Relaxed structures from a DFT study of Hf on Si's site at the quadruple Shockley stacking fault (4,4) on (0001) in SiC (P63mc); 4H polytype

They can include metastable forms, forms that only their symmetry keeps from distorting, and reference structures, such as a clean host or a free molecule. Many lattices were held, and may come from another functional. Learned potentials proposed many of the starting structures, and made any amorphous part.

A periodic cell with the fault and a point defect at one site (144 C, 1 Hf and 143 Si atoms), relaxed in r2SCAN:
288
Lattice="9.2277 -5.3276 0 0 10.6552 0 0 0 30.1986" pbc="T T T"
Si 4.614 -2.665 0.014
Si 7.69 -2.665 0.014
Si 0.001 -0.001 0.014
Si 3.077 -0.001 0.014
Si 6.152 -0.001 0.016
Si 1.539 2.663 0.014
Si 4.615 2.663 0.014
Si 7.69 2.662 0.014
Si 0.001 5.326 0.015
Si 3.077 5.327 0.016
Si 6.152 5.327 0.014
Si 1.539 7.99 0.014
C 4.615 -2.665 1.905
C 7.691 -2.665 1.905
C 0.001 -0.001 1.904
C 3.077 -0.001 1.905
C 6.153 -0.001 1.906
C 1.539 2.663 1.905
C 4.615 2.663 1.905
C 7.691 2.663 1.905
C 0.001 5.326 1.905
C 3.077 5.327 1.906
C 6.153 5.327 1.905
C 1.539 7.99 1.904
Si 6.153 -3.553 2.528
Si 1.539 -0.889 2.528
Si 4.615 -0.889 2.528
Si 7.691 -0.889 2.529
Si 0.001 1.775 2.528
Si 3.077 1.775 2.528
Si 6.153 1.775 2.528
Si 1.539 4.439 2.529
Si 4.615 4.439 2.528
Si 7.691 4.439 2.528
Si 0.001 7.102 2.528
Si 3.077 7.103 2.528
C 6.153 -3.553 4.412
C 1.539 -0.889 4.412
C 4.615 -0.889 4.413
C 7.691 -0.889 4.413
C 0.001 1.775 4.412
C 3.077 1.775 4.412
C 6.153 1.775 4.413
C 1.539 4.439 4.413
C 4.615 4.439 4.413
C 7.691 4.439 4.412
C 0.001 7.103 4.412
C 3.077 7.103 4.413
Si 7.691 -4.441 5.043
Si 3.077 -1.777 5.043
Si 6.153 -1.777 5.043
Si 1.539 0.887 5.043
Si 4.615 0.887 5.043
Si 7.691 0.887 5.043
Si 0.001 3.551 5.043
Si 3.077 3.551 5.043
Si 6.153 3.551 5.043
Si 1.539 6.215 5.043
Si 4.615 6.215 5.043
Si 0.001 8.879 5.043
C 7.691 -4.44 6.934
C 3.077 -1.776 6.933
C 6.153 -1.777 6.933
C 1.539 0.887 6.934
C 4.615 0.887 6.934
C 7.691 0.887 6.934
C 0.001 3.551 6.934
C 3.077 3.551 6.934
C 6.153 3.551 6.933
C 1.539 6.215 6.933
C 4.615 6.215 6.933
C 0.001 8.879 6.934
Si 6.153 -3.552 7.557
Si 1.539 -0.888 7.558
Si 4.615 -0.889 7.557
Si 7.691 -0.889 7.557
Si 0.001 1.775 7.558
Si 3.077 1.775 7.558
Si 6.153 1.776 7.557
Si 1.539 4.439 7.557
Si 4.615 4.439 7.557
Si 7.691 4.439 7.558
Si 0.001 7.103 7.557
Si 3.077 7.103 7.557
C 6.153 -3.552 9.443
C 1.539 -0.888 9.443
C 4.614 -0.888 9.441
C 7.691 -0.888 9.441
C 0.001 1.776 9.443
C 3.077 1.775 9.443
C 6.153 1.776 9.441
C 1.539 4.439 9.441
C 4.615 4.439 9.441
C 7.691 4.44 9.443
C 0.001 7.103 9.443
C 3.077 7.104 9.441
Si 4.614 -2.664 10.068
Si 7.691 -2.664 10.069
Si 0.001 0 10.069
Si 3.077 0 10.069
Si 6.153 0 10.066
Si 1.539 2.664 10.069
Si 4.615 2.664 10.068
Si 7.691 2.664 10.069
Si 0.001 5.327 10.068
Si 3.077 5.327 10.066
Si 6.152 5.327 10.069
Si 1.539 7.991 10.069
C 6.153 0 11.949
C 3.076 5.327 11.949
C 4.614 -2.664 11.953
C 7.69 -2.664 11.955
C 0.001 0 11.956
C 3.077 0 11.955
C 1.539 2.664 11.955
C 4.615 2.664 11.953
C 7.69 2.664 11.955
C 0.001 5.327 11.953
C 6.152 5.327 11.955
C 1.539 7.991 11.955
Si 7.69 -4.44 12.58
Si 3.077 -1.776 12.58
Si 6.152 -1.774 12.577
Si 1.539 0.888 12.58
Si 4.617 0.887 12.577
Si 7.689 0.886 12.577
Si 0.001 3.552 12.58
Si 3.077 3.554 12.577
Si 6.152 3.551 12.58
Si 1.54 6.214 12.577
Si 4.612 6.215 12.577
Si 0.001 8.879 12.58
C 7.688 -4.439 14.467
C 3.076 -1.776 14.466
C 6.15 -1.772 14.46
C 1.54 0.889 14.467
C 4.619 0.887 14.46
C 7.687 0.884 14.46
C 0 3.552 14.466
C 3.078 3.555 14.46
C 6.152 3.551 14.466
C 1.541 6.212 14.46
C 4.609 6.215 14.46
C 0 8.876 14.467
Si 6.142 -3.546 15.084
Si 1.539 -0.889 15.096
Si 4.613 -0.886 15.096
Si 7.688 -0.89 15.097
Si 0 1.777 15.096
Si 3.086 1.781 15.084
Si 6.155 1.775 15.097
Si 1.54 4.437 15.097
Si 4.615 4.442 15.097
Si 7.689 4.439 15.096
Si 0 7.092 15.084
Si 3.074 7.103 15.096
C 6.13 -3.54 16.964
C 1.537 -0.888 16.991
C 4.61 -0.883 16.99
C 7.687 -0.894 16.991
C 0 1.774 16.991
C 3.098 1.788 16.964
C 6.158 1.776 16.991
C 1.54 4.433 16.99
C 4.618 4.444 16.991
C 7.691 4.44 16.991
C 0 7.078 16.964
C 3.069 7.104 16.99
Si 7.66 -4.423 17.587
Si 3.074 -1.775 17.618
Si 6.143 -1.772 17.616
Si 1.568 0.905 17.587
Si 4.621 0.893 17.616
Si 7.69 0.878 17.616
Si 0 3.549 17.618
Si 3.084 3.555 17.616
Si 6.154 3.552 17.618
Si 1.537 6.206 17.616
Si 4.606 6.22 17.616
Si 0 8.844 17.587
C 7.526 -4.346 19.439
C 1.702 0.982 19.439
C 0 8.689 19.439
C 3.071 -1.774 19.508
C 6.129 -1.754 19.507
C 4.644 0.896 19.507
C 7.682 0.856 19.507
C 0 3.545 19.508
C 3.098 3.573 19.507
C 6.157 3.554 19.508
C 1.545 6.184 19.507
C 4.583 6.224 19.507
Si 4.607 -2.661 20.137
Si 7.66 -2.634 20.131
Hf 0 -0.001 20.143
Si 3.117 0.01 20.131
Si 6.151 -0.001 20.139
Si 7.678 2.622 20.131
Si 1.567 2.694 20.131
Si 4.62 2.667 20.137
Si 0 5.319 20.137
Si 3.076 5.327 20.138
Si 6.11 5.338 20.131
Si 1.55 7.949 20.131
C 4.614 -2.664 22.028
C 7.69 -2.664 22.028
C 3.076 -0.001 22.028
C 6.152 -0.001 22.03
C 1.537 2.663 22.028
C 4.614 2.663 22.028
C 7.689 2.663 22.028
C 0 5.327 22.028
C 3.076 5.327 22.03
C 6.152 5.326 22.028
C 1.538 7.991 22.029
C 0 -0.001 22.238
Si 6.152 -3.553 22.657
Si 1.553 -0.897 22.702
Si 4.615 -0.89 22.658
Si 7.69 -0.887 22.658
Si 0 1.793 22.702
Si 3.076 1.775 22.657
Si 6.15 1.774 22.658
Si 1.538 4.441 22.658
Si 4.612 4.438 22.658
Si 7.675 4.43 22.702
Si 0 7.103 22.657
Si 3.078 7.102 22.658
C 6.153 -3.553 24.546
C 4.616 -0.891 24.547
C 7.691 -0.886 24.547
C 3.075 1.774 24.546
C 6.149 1.774 24.547
C 1.537 4.442 24.547
C 4.612 4.437 24.547
C 0 7.104 24.545
C 3.079 7.102 24.547
C 1.555 -0.899 24.58
C 0 1.795 24.58
C 7.673 4.429 24.58
Si 7.688 -4.44 25.188
Si 3.086 -1.783 25.194
Si 6.154 -1.776 25.178
Si 1.54 0.888 25.188
Si 4.613 0.885 25.178
Si 7.689 0.889 25.178
Si 6.141 3.545 25.194
Si 0 3.563 25.194
Si 3.074 3.551 25.178
Si 1.54 6.217 25.178
Si 4.615 6.212 25.178
Si 0 8.876 25.188
C 7.689 -4.44 27.077
C 3.082 -1.78 27.081
C 6.154 -1.777 27.071
C 1.539 0.888 27.078
C 4.613 0.885 27.071
C 7.689 0.888 27.071
C 6.146 3.547 27.081
C 0 3.558 27.081
C 3.075 3.551 27.071
C 1.539 6.216 27.071
C 4.615 6.213 27.071
C 0 8.877 27.078
Si 6.152 -3.552 27.697
Si 1.54 -0.89 27.698
Si 4.617 -0.89 27.699
Si 7.689 -0.886 27.699
Si 0 1.777 27.698
Si 3.077 1.775 27.697
Si 6.15 1.773 27.699
Si 1.539 4.442 27.699
Si 4.612 4.438 27.699
Si 7.688 4.438 27.698
Si 0 7.102 27.697
Si 3.078 7.101 27.699
C 6.152 -3.552 29.582
C 1.539 -0.889 29.583
C 4.616 -0.888 29.583
C 7.689 -0.888 29.583
C 0.001 1.776 29.583
C 3.077 1.775 29.582
C 6.152 1.774 29.583
C 1.54 4.44 29.583
C 4.613 4.439 29.583
C 7.69 4.439 29.583
C 0.001 7.102 29.582
C 3.077 7.101 29.583

A periodic cell with the fault and a point defect at one site (144 C, 1 Hf and 143 Si atoms), relaxed in r2SCAN:
288
Lattice="9.2277 -5.3276 0 0 10.6552 0 0 0 30.1986" pbc="T T T"
Si 7.681 -2.664 0.003
Si 0 -0.001 -0.003
Si 6.152 -0.001 -0.003
Si 9.223 0.006 0.003
Si 7.699 2.664 0.003
Si 3.076 5.327 -0.002
Si 6.158 5.334 0.003
Si 1.535 7.983 0.003
Si 4.618 7.983 0.003
C 3.076 -0.217 1.825
C 1.35 2.772 1.825
C 4.802 2.772 1.825
C 7.654 -2.656 1.898
C 0.007 0.003 1.894
C 6.146 0.004 1.894
C 9.203 0.027 1.898
C 7.726 2.672 1.898
C 3.076 5.32 1.894
C 6.177 5.354 1.898
C 1.528 7.956 1.898
C 4.625 7.956 1.898
Si 6.152 -3.552 2.53
Si 9.18 -3.541 2.52
Si 4.628 -0.935 2.52
Si 7.684 -0.885 2.523
Hf 3.076 1.776 2.461
Si 6.2 1.787 2.52
Si 7.697 4.443 2.523
Si 1.505 4.475 2.52
Si 4.648 4.475 2.52
Si 0.001 7.103 2.53
Si 3.076 7.096 2.523
Si 1.525 9.72 2.52
C 6.152 -3.552 4.418
C 9.226 -3.552 4.413
C 4.615 -0.89 4.413
C 7.689 -0.887 4.413
C 6.155 1.776 4.413
C 1.537 4.442 4.413
C 4.615 4.442 4.413
C 7.691 4.44 4.413
C 0 7.103 4.418
C 3.076 7.102 4.413
C 1.537 9.765 4.413
C 3.076 1.776 4.574
Si 3.076 -1.777 5.048
Si 6.153 -1.778 5.05
Si 7.692 0.888 5.05
Si 0 3.552 5.048
Si 6.153 3.552 5.048
Si 4.615 6.218 5.05
Si 1.528 0.882 5.076
Si 4.625 0.882 5.076
Si 3.076 3.564 5.077
Si 9.227 3.55 5.05
Si 1.537 6.218 5.05
Si 7.688 6.215 5.05
C 3.076 -1.774 6.943
C 6.154 -1.777 6.943
C 7.692 0.887 6.942
C 0.002 3.551 6.943
C 6.15 3.551 6.943
C 9.226 3.551 6.943
C 1.538 6.217 6.943
C 4.614 6.218 6.942
C 7.688 6.215 6.943
C 1.525 0.88 6.964
C 4.628 0.88 6.964
C 3.076 3.567 6.964
Si 6.152 -3.552 7.568
Si 9.223 -3.553 7.575
Si 4.617 -0.892 7.575
Si 7.691 -0.889 7.568
Si 3.076 1.776 7.564
Si 6.157 1.775 7.575
Si 1.536 4.444 7.576
Si 4.616 4.444 7.575
Si 7.689 4.439 7.568
Si 0 7.104 7.567
Si 3.076 7.105 7.568
Si 1.535 9.764 7.575
C 6.152 -3.552 9.455
C 9.225 -3.55 9.459
C 4.614 -0.891 9.459
C 7.689 -0.888 9.455
C 3.076 1.776 9.454
C 6.155 1.777 9.459
C 1.535 4.441 9.459
C 4.617 4.441 9.459
C 7.69 4.44 9.455
C 0 7.103 9.454
C 3.076 7.103 9.455
C 1.538 9.764 9.459
Si 7.688 -2.663 10.083
Si 0 0 10.082
Si 3.076 0 10.082
Si 6.152 0 10.082
Si 9.226 0.001 10.083
Si 1.538 2.664 10.082
Si 4.614 2.664 10.082
Si 7.691 2.665 10.083
Si 3.076 5.328 10.083
Si 6.153 5.328 10.083
Si 1.538 7.99 10.083
Si 4.614 7.99 10.083
C 4.614 -2.665 11.969
C 7.689 -2.663 11.969
C 0 0 11.969
C 3.076 0 11.968
C 6.152 0 11.969
C 9.227 0 11.969
C 1.538 2.664 11.968
C 4.614 2.664 11.968
C 7.69 2.664 11.969
C 3.076 5.328 11.969
C 6.153 5.328 11.969
C 1.538 7.99 11.969
Si 7.69 -4.439 12.594
Si 3.076 -1.776 12.594
Si 6.151 -1.776 12.594
Si 1.538 0.888 12.593
Si 4.613 0.888 12.593
Si 7.689 0.889 12.594
Si 0 3.552 12.594
Si 3.076 3.551 12.593
Si 6.152 3.552 12.593
Si 1.538 6.215 12.594
Si 4.614 6.215 12.594
Si 0 8.879 12.594
C 7.69 -4.439 14.479
C 3.076 -1.776 14.479
C 6.151 -1.776 14.48
C 1.538 0.888 14.479
C 4.614 0.888 14.479
C 7.689 0.888 14.48
C 0 3.552 14.479
C 3.076 3.552 14.479
C 6.152 3.552 14.479
C 1.538 6.215 14.48
C 4.614 6.216 14.48
C 0 8.879 14.479
Si 6.152 -3.552 15.11
Si 1.538 -0.888 15.109
Si 4.614 -0.888 15.11
Si 7.689 -0.888 15.11
Si 0 1.776 15.109
Si 3.076 1.776 15.109
Si 6.151 1.776 15.109
Si 1.538 4.44 15.11
Si 4.614 4.44 15.109
Si 7.69 4.44 15.109
Si 0 7.104 15.11
Si 3.076 7.103 15.11
C 6.151 -3.552 17.001
C 1.537 -0.888 17.001
C 4.613 -0.888 17.001
C 7.689 -0.888 17.001
C 0 1.776 17.001
C 3.075 1.776 17.001
C 6.151 1.776 17.001
C 1.537 4.44 17.001
C 4.613 4.44 17.001
C 7.689 4.44 17.001
C -0.001 7.104 17.001
C 3.075 7.104 17.001
Si 7.689 -4.44 17.625
Si 3.075 -1.776 17.625
Si 6.151 -1.776 17.625
Si 1.538 0.888 17.624
Si 4.613 0.888 17.624
Si 7.689 0.888 17.625
Si 0 3.552 17.625
Si 3.076 3.552 17.624
Si 6.151 3.552 17.625
Si 1.537 6.216 17.625
Si 4.613 6.216 17.625
Si -0.001 8.879 17.625
C 7.689 -4.44 19.51
C 3.075 -1.775 19.51
C 6.152 -1.776 19.511
C 1.537 0.888 19.51
C 4.613 0.888 19.51
C 7.689 0.888 19.511
C 0 3.551 19.511
C 3.075 3.552 19.51
C 6.151 3.552 19.51
C 9.227 3.551 19.51
C 1.537 6.216 19.511
C 4.613 6.216 19.511
Si 4.613 -2.663 20.136
Si 7.69 -2.664 20.136
Si -0.001 0 20.136
Si 3.075 0 20.136
Si 6.151 0 20.136
Si 1.538 2.663 20.137
Si 4.613 2.664 20.137
Si 7.688 2.664 20.136
Si 0 5.327 20.136
Si 3.075 5.328 20.136
Si 6.151 5.327 20.136
Si 1.537 7.992 20.136
C 4.614 -2.663 22.022
C 7.69 -2.665 22.022
C 3.075 0 22.023
C 6.152 -0.001 22.023
C 1.538 2.663 22.023
C 4.613 2.663 22.023
C 7.689 2.663 22.022
C 0 5.327 22.022
C 3.076 5.328 22.023
C 6.151 5.327 22.022
C 9.227 5.327 22.022
C 1.537 7.992 22.022
Si 6.151 -3.552 22.647
Si 1.537 -0.888 22.648
Si 4.614 -0.887 22.648
Si 7.69 -0.889 22.646
Si 0 1.775 22.648
Si 3.075 1.775 22.649
Si 6.151 1.775 22.648
Si 1.539 4.439 22.649
Si 4.613 4.439 22.648
Si 7.689 4.439 22.647
Si 0 7.103 22.647
Si 3.076 7.104 22.647
C 6.152 -3.553 24.531
C 1.537 -0.888 24.535
C 4.614 -0.888 24.535
C 7.691 -0.889 24.531
C 0.001 1.774 24.535
C 3.076 1.775 24.536
C 6.151 1.774 24.535
C 1.539 4.439 24.535
C 4.613 4.439 24.535
C 7.689 4.438 24.531
C 0 7.103 24.531
C 3.076 7.104 24.531
Si 3.076 -1.777 25.163
Si 6.154 -1.777 25.161
Si 1.539 0.888 25.169
Si 4.612 0.888 25.169
Si 7.691 0.886 25.161
Si 3.076 3.549 25.169
Si 0 3.551 25.163
Si 6.152 3.551 25.163
Si 9.226 3.55 25.161
Si 1.539 6.217 25.161
Si 4.613 6.217 25.161
Si 7.688 6.213 25.161
C 3.076 -1.776 27.054
C 6.156 -1.778 27.051
C 1.539 0.888 27.064
C 4.612 0.888 27.064
C 7.693 0.884 27.051
C 3.076 3.549 27.064
C 9.224 3.55 27.051
C 0 3.551 27.054
C 6.152 3.551 27.054
C 1.539 6.219 27.051
C 4.613 6.219 27.051
C 7.687 6.212 27.051
Si 6.152 -3.553 27.677
Si 9.221 -3.555 27.674
Si 4.619 -0.893 27.674
Si 7.691 -0.89 27.68
Si 3.076 1.775 27.702
Si 6.159 1.773 27.674
Si 1.536 4.446 27.674
Si 4.616 4.446 27.674
Si 7.689 4.438 27.68
Si 0 7.103 27.677
Si 3.076 7.104 27.68
Si 1.533 9.762 27.674
C 6.152 -3.553 29.562
C 9.213 -3.557 29.553
C 4.625 -0.899 29.553
C 7.691 -0.889 29.568
C 3.076 1.776 29.62
C 6.167 1.771 29.553
C 7.69 4.439 29.568
C 1.535 4.455 29.553
C 4.618 4.454 29.553
C 0 7.103 29.562
C 3.076 7.103 29.568
C 1.527 9.756 29.553
Si 3.076 -0.053 30.18
Si 1.493 2.689 30.18
Si 4.66 2.689 30.18

A periodic cell with the fault and a point defect at one site (144 C, 1 Hf and 143 Si atoms), relaxed in r2SCAN:
288
Lattice="9.2277 -5.3276 0 0 10.6552 0 0 0 30.1986" pbc="T T T"
Si 4.622 -2.668 0.006
Si 7.682 -2.619 0
Hf 0 0 0.009
Si 3.118 -0.015 0
Si 6.152 0 0.007
Si 7.655 2.636 0
Si 1.546 2.709 0
Si 4.606 2.66 0.006
Si 0 5.338 0.006
Si 3.076 5.328 0.007
Si 6.11 5.313 0
Si 1.573 7.963 0
C 4.616 -2.665 1.902
C 7.693 -2.66 1.903
C 3.078 -0.003 1.903
C 6.152 0 1.904
C 1.536 2.667 1.903
C 4.613 2.663 1.902
C 7.686 2.665 1.903
C 0 5.33 1.902
C 3.076 5.328 1.904
C 6.151 5.324 1.903
C 1.542 7.992 1.903
C 0 0.001 2.097
Si 6.153 -3.552 2.527
Si 4.617 -0.89 2.532
Si 7.691 -0.884 2.532
Si 3.075 1.776 2.527
Si 6.149 1.775 2.532
Si 1.538 4.444 2.531
Si 4.611 4.438 2.531
Si 0 7.105 2.527
Si 3.08 7.103 2.532
Si 1.555 -0.897 2.574
Si 0 1.796 2.574
Si 7.673 4.43 2.574
C 6.154 -3.552 4.416
C 4.616 -0.89 4.419
C 7.691 -0.885 4.419
C 3.074 1.775 4.416
C 6.149 1.776 4.419
C 1.538 4.443 4.419
C 4.612 4.438 4.419
C 0.001 7.106 4.416
C 3.08 7.103 4.419
C 1.554 -0.897 4.45
C 0.001 1.794 4.451
C 7.675 4.431 4.451
Si 6.155 -1.776 5.05
Si 4.613 0.886 5.05
Si 7.689 0.891 5.05
Si 1.54 6.218 5.05
Si 7.689 -4.438 5.061
Si 3.086 -1.781 5.066
Si 1.54 0.889 5.061
Si 6.142 3.546 5.066
Si 0.001 3.563 5.066
Si 3.074 3.552 5.05
Si 4.616 6.214 5.05
Si 0.001 8.878 5.061
C 6.154 -1.775 6.943
C 4.613 0.887 6.943
C 7.69 0.89 6.943
C 3.075 3.552 6.943
C 1.54 6.218 6.943
C 4.616 6.214 6.943
C 7.69 -4.439 6.95
C 3.082 -1.779 6.953
C 1.539 0.889 6.95
C 6.147 3.549 6.953
C 0.001 3.559 6.953
C 0.001 8.879 6.95
Si 6.152 -3.551 7.57
Si 1.541 -0.889 7.571
Si 4.617 -0.888 7.571
Si 7.69 -0.885 7.571
Si 0.001 1.779 7.571
Si 3.077 1.777 7.57
Si 6.151 1.774 7.571
Si 1.539 4.443 7.571
Si 4.612 4.439 7.571
Si 7.688 4.439 7.571
Si 0.001 7.103 7.57
Si 3.079 7.102 7.571
C 6.152 -3.551 9.455
C 1.539 -0.888 9.456
C 4.616 -0.887 9.456
C 7.69 -0.887 9.456
C 0.001 1.777 9.456
C 3.077 1.776 9.455
C 6.152 1.775 9.456
C 1.54 4.441 9.456
C 4.613 4.44 9.456
C 7.69 4.44 9.456
C 0.001 7.103 9.455
C 3.077 7.102 9.456
Si 4.615 -2.664 10.081
Si 7.69 -2.663 10.081
Si 0.001 0 10.081
Si 3.077 0 10.081
Si 6.153 0 10.083
Si 1.539 2.664 10.081
Si 4.615 2.664 10.082
Si 7.69 2.664 10.081
Si 0.001 5.328 10.081
Si 3.077 5.328 10.083
Si 6.152 5.328 10.081
Si 1.539 7.991 10.081
C 4.615 -2.664 11.967
C 7.69 -2.664 11.967
C 0.001 0 11.967
C 3.077 0 11.967
C 6.153 0 11.968
C 1.539 2.664 11.967
C 4.615 2.664 11.967
C 7.691 2.664 11.967
C 0.001 5.328 11.967
C 3.077 5.328 11.968
C 6.152 5.328 11.967
C 1.539 7.991 11.967
Si 7.691 -4.44 12.592
Si 3.077 -1.776 12.592
Si 6.153 -1.776 12.592
Si 1.539 0.888 12.592
Si 4.615 0.888 12.592
Si 7.691 0.888 12.592
Si 0.001 3.552 12.592
Si 3.077 3.552 12.592
Si 6.153 3.552 12.592
Si 1.539 6.215 12.592
Si 4.615 6.216 12.592
Si 0.001 8.879 12.592
C 7.691 -4.44 14.477
C 3.077 -1.776 14.477
C 6.153 -1.776 14.477
C 1.539 0.888 14.477
C 4.615 0.888 14.477
C 7.691 0.888 14.477
C 0.001 3.552 14.477
C 3.077 3.552 14.477
C 6.153 3.552 14.477
C 1.539 6.216 14.477
C 4.615 6.216 14.477
C 0.001 8.88 14.477
Si 6.153 -3.552 15.107
Si 1.539 -0.888 15.107
Si 4.615 -0.888 15.107
Si 7.691 -0.888 15.107
Si 0.001 1.776 15.107
Si 3.076 1.776 15.107
Si 6.152 1.776 15.107
Si 1.538 4.44 15.107
Si 4.615 4.44 15.107
Si 7.691 4.44 15.107
Si 0.001 7.104 15.107
Si 3.077 7.104 15.107
C 6.153 -3.552 16.997
C 1.539 -0.888 16.998
C 4.615 -0.888 16.997
C 7.691 -0.887 16.998
C 0.001 1.776 16.998
C 3.076 1.776 16.997
C 6.152 1.776 16.998
C 1.539 4.44 16.997
C 4.615 4.44 16.998
C 7.691 4.44 16.998
C 0.001 7.104 16.997
C 3.077 7.104 16.997
Si 7.691 -4.439 17.622
Si 3.077 -1.775 17.621
Si 6.153 -1.776 17.621
Si 1.539 0.888 17.622
Si 4.614 0.888 17.621
Si 7.691 0.889 17.621
Si 0.001 3.552 17.621
Si 3.076 3.552 17.621
Si 6.153 3.552 17.621
Si 1.539 6.216 17.621
Si 4.615 6.216 17.621
Si 0.001 8.88 17.622
C 7.69 -4.439 19.507
C 3.076 -1.775 19.507
C 6.153 -1.776 19.506
C 1.538 0.889 19.507
C 4.614 0.888 19.506
C 7.69 0.889 19.505
C 0.001 3.553 19.507
C 3.076 3.552 19.506
C 6.152 3.552 19.507
C 1.538 6.217 19.505
C 4.615 6.216 19.505
C 0 8.88 19.507
Si 4.615 -2.663 20.132
Si 7.69 -2.663 20.133
Si 0 0.001 20.133
Si 3.076 0.001 20.133
Si 6.152 0.001 20.129
Si 1.539 2.665 20.133
Si 4.614 2.664 20.132
Si 7.69 2.664 20.133
Si 0.001 5.329 20.132
Si 3.076 5.328 20.129
Si 6.152 5.328 20.133
Si 1.538 7.992 20.133
C 4.614 -2.663 22.018
C 7.69 -2.663 22.019
C 0 0.001 22.02
C 3.076 0.001 22.019
C 6.152 0.001 22.013
C 1.538 2.665 22.019
C 4.614 2.664 22.018
C 7.69 2.665 22.019
C 0 5.329 22.018
C 3.076 5.329 22.013
C 6.152 5.328 22.019
C 1.538 7.992 22.019
Si 6.152 -3.551 22.644
Si 1.538 -0.887 22.645
Si 4.616 -0.887 22.641
Si 7.688 -0.885 22.641
Si 0 1.777 22.645
Si 3.076 1.777 22.644
Si 6.151 1.774 22.641
Si 1.54 4.442 22.641
Si 4.612 4.441 22.641
Si 7.69 4.44 22.645
Si 0 7.104 22.644
Si 3.076 7.102 22.641
C 6.152 -3.551 24.53
C 1.54 -0.888 24.531
C 4.618 -0.887 24.525
C 7.687 -0.883 24.525
C 0 1.779 24.531
C 3.076 1.777 24.53
C 6.15 1.772 24.525
C 1.54 4.444 24.525
C 4.609 4.441 24.525
C 7.687 4.439 24.531
C 0 7.104 24.53
C 3.078 7.1 24.525
Si 3.086 -1.781 25.148
Si 6.142 3.547 25.148
Si 0 3.564 25.148
Si 7.689 -4.438 25.161
Si 6.154 -1.775 25.161
Si 1.538 0.889 25.161
Si 4.612 0.886 25.161
Si 7.688 0.891 25.161
Si 3.073 3.553 25.161
Si 1.539 6.219 25.161
Si 4.615 6.214 25.161
Si 0 8.879 25.161
C 3.098 -1.788 27.028
C 6.13 3.539 27.028
C 0 3.578 27.028
C 7.691 -4.44 27.056
C 6.159 -1.776 27.055
C 1.537 0.888 27.056
C 4.609 0.883 27.055
C 7.687 0.895 27.055
C 3.069 3.551 27.055
C 1.54 6.223 27.055
C 4.618 6.211 27.055
C 0 8.881 27.056
Si 6.154 -3.553 27.683
Si 1.569 -0.905 27.652
Si 4.622 -0.893 27.68
Si 7.69 -0.878 27.679
Si 0 1.812 27.652
Si 3.073 1.775 27.683
Si 6.143 1.772 27.68
Si 4.606 4.435 27.679
Si 7.659 4.423 27.652
Si 1.537 4.45 27.679
Si 0 7.107 27.683
Si 3.085 7.1 27.68
C 1.704 -0.983 29.503
C 0 1.968 29.503
C 7.524 4.345 29.503
C 6.159 -3.555 29.574
C 4.646 -0.897 29.57
C 7.682 -0.855 29.57
C 3.069 1.772 29.574
C 6.128 1.754 29.57
C 4.582 4.43 29.57
C 1.545 4.473 29.57
C 0 7.112 29.574
C 3.101 7.081 29.57
